Relaxed surfaces of TiAlFeIr (F-43m)

Miller indices refer to the conventional cell with roughly a = 5.9 Å. A slab's termination, or an adsorbate's site, needn't be the most stable one. Unless it was free, the lattice is the bulk crystal's, which may come from another functional.

A (110) slab (7 Al, 7 Fe, 7 Ir and 7 Ti atoms), relaxed in r2SCAN:
28
Lattice="4.2043 0 0 0 5.9457 0 0 0 27.3128" pbc="T T F"
Al 0 0.008 7.251
Ti 0 2.959 7.341
Ir 2.102 4.514 7.444
Fe 2.102 1.407 7.488
Ti 2.102 0.013 9.446
Al 2.102 2.978 9.443
Fe 0 4.446 9.44
Ir 0 1.498 9.453
Ti 0 2.974 11.547
Al 0 0.001 11.555
Fe 2.102 1.491 11.565
Ir 2.102 4.458 11.56
Ti 2.102 0.005 13.656
Ir 0 1.49 13.656
Al 2.102 2.976 13.656
Fe 0 4.464 13.656
Fe 2.102 1.491 15.748
Al 0 0.001 15.758
Ti 0 2.974 15.766
Ir 2.102 4.458 15.753
Ti 2.102 0.013 17.867
Ir 0 1.498 17.859
Al 2.102 2.978 17.869
Fe 0 4.446 17.873
Fe 2.102 1.407 19.824
Ir 2.102 4.514 19.868
Ti 0 2.959 19.972
Al 0 0.008 20.062

A (111) slab (5 Al, 5 Fe, 5 Ir and 5 Ti atoms), relaxed in r2SCAN with the first 10 atoms held:
20
Lattice="4.2043 0 0 -2.1021 3.641 0 0 0 31.0056" pbc="T T F"
Al 0 2.427 11.641
Ir 2.102 1.214 12.499
Ti 0 0 13.357
Fe 0 2.427 14.216
Al 2.102 1.214 15.074
Ir 0 0 15.932
Ti 0 2.427 16.79
Fe 2.102 1.214 17.648
Al 0 0 18.506
Ir 0 2.427 19.365
Fe 2.102 1.214 7.642
Al 0 0 8.285
Ir 0 2.427 9.06
Ti 2.102 1.214 9.905
Fe 0 0 10.819
Ti 2.102 1.214 20.216
Fe 0 0 21.115
Al 0 2.427 22
Ir 2.102 1.214 22.729
Ti 0 0 23.536

A (331) slab (8 Al, 8 Fe, 8 Ir and 8 Ti atoms), relaxed in r2SCAN with the first 12 atoms held:
32
Lattice="4.2043 0 0 2.1021 9.163 0 0 0 25.2713" pbc="T T F"
Ir 2.102 5.305 10.76
Ti 4.204 3.858 11.101
Fe 2.102 2.411 11.442
Al 4.204 0.965 11.783
Ir 4.204 8.681 12.124
Ti 2.102 7.234 12.465
Fe 4.204 5.787 12.806
Al 2.102 4.34 13.147
Ir 4.204 2.894 13.488
Ti 2.102 1.447 13.829
Fe 0 0 14.17
Al 4.204 7.716 14.511
Fe 2.102 1.222 7.61
Al 2.102 9.094 7.714
Ir 4.204 7.74 8.133
Ti 2.102 6.251 8.386
Fe 4.204 4.778 8.856
Al 2.102 3.364 9.025
Ir 4.204 1.962 9.37
Ti 2.102 0.51 9.732
Fe 2.102 8.136 10.098
Al 4.204 6.739 10.425
Ir 2.102 6.291 14.846
Ti 4.204 4.857 15.154
Fe 2.102 3.372 15.554
Al 4.204 1.905 15.925
Ir 2.102 0.495 16.194
Ti 2.102 8.204 16.599
Fe 4.204 6.678 16.794
Ir 4.204 3.988 17.41
Al 2.102 5.428 17.369
Ti 2.102 2.57 17.763

A (100) slab (5 Al, 5 Fe, 5 Ir and 5 Ti atoms), relaxed in r2SCAN with the first 8 atoms held:
20
Lattice="4.2043 0 0 0 4.2043 0 0 0 28.0779" pbc="T T F"
Ir 2.102 0 11.809
Fe 0 2.102 11.809
Ti 0 0 13.296
Al 2.102 2.102 13.296
Fe 2.102 0 14.782
Ir 0 2.102 14.782
Al 0 0 16.269
Ti 2.102 2.102 16.269
Ti 0 0 7.345
Al 2.102 2.102 7.335
Fe 2.102 0 8.783
Ir 0 2.102 8.799
Al 0 0 10.33
Ti 2.102 2.102 10.331
Ir 2.102 0 17.724
Fe 0 2.102 17.722
Al 2.102 2.102 19.225
Ti 0 0 19.287
Fe 2.102 0 20.534
Ir 0 2.102 20.564

A (210) slab (16 Al, 16 Fe, 16 Ir and 16 Ti atoms), relaxed in r2SCAN:
64
Lattice="5.9457 0 0 0 13.295 0 0 0 25.336" pbc="T T F"
Al 0.021 3.9 7.44
Ti 3.001 3.869 7.445
Ir 1.459 2.014 8.115
Fe 4.487 2.096 8.136
Ir 4.378 8.71 8.225
Fe 1.61 8.76 8.279
Al 5.929 13.275 8.546
Al 2.951 6.691 8.64
Ti 0.033 6.822 8.616
Ti 2.945 13.246 8.659
Fe 1.507 4.732 9.286
Ir 4.461 4.732 9.307
Ir 1.413 11.283 9.341
Fe 4.551 11.289 9.374
Al 2.968 2.684 10.018
Ti 5.932 2.667 10.014
Al 5.942 9.313 10.079
Ti 2.95 9.351 10.074
Fe 1.49 0.649 10.631
Ir 4.438 0.658 10.636
Ir 1.475 7.31 10.689
Fe 4.471 7.308 10.673
Al 0.004 5.32 11.329
Ti 2.977 5.336 11.328
Al 2.957 11.941 11.28
Ti 5.927 11.967 11.284
Ir 1.492 3.333 12.007
Fe 4.459 3.335 12.009
Fe 1.469 9.962 12.062
Ir 4.46 9.979 12.06
Ti 2.973 1.319 12.638
Al 5.943 1.324 12.642
Ti 0 7.987 12.698
Al 2.97 7.983 12.694
Fe 1.486 5.971 13.327
Ir 4.465 5.974 13.329
Ir 1.487 12.623 13.276
Fe 4.441 12.64 13.274
Ti 0.004 3.971 14.008
Al 2.977 3.987 14.007
Ti 2.954 10.635 14.052
Al 5.93 10.661 14.056
Ir 4.448 1.997 14.647
Fe 1.498 1.999 14.663
Ir 1.465 8.649 14.7
Fe 4.462 8.658 14.705
Ti 2.959 6.64 15.322
Al 5.941 6.622 15.318
Al 2.969 13.289 15.257
Ti 5.923 13.251 15.262
Ir 1.488 4.575 16.029
Fe 1.578 11.313 15.962
Ir 4.386 11.318 15.995
Fe 4.479 4.574 16.05
Ti 3.006 2.484 16.72
Al 5.924 2.616 16.696
Ti 5.918 9.355 16.677
Al 2.957 9.326 16.79
Fe 4.583 0.547 17.057
Ir 1.405 0.597 17.111
Fe 1.514 7.211 17.2
Ir 4.432 7.293 17.221
Ti 0.028 5.437 17.891
Al 2.994 5.407 17.896
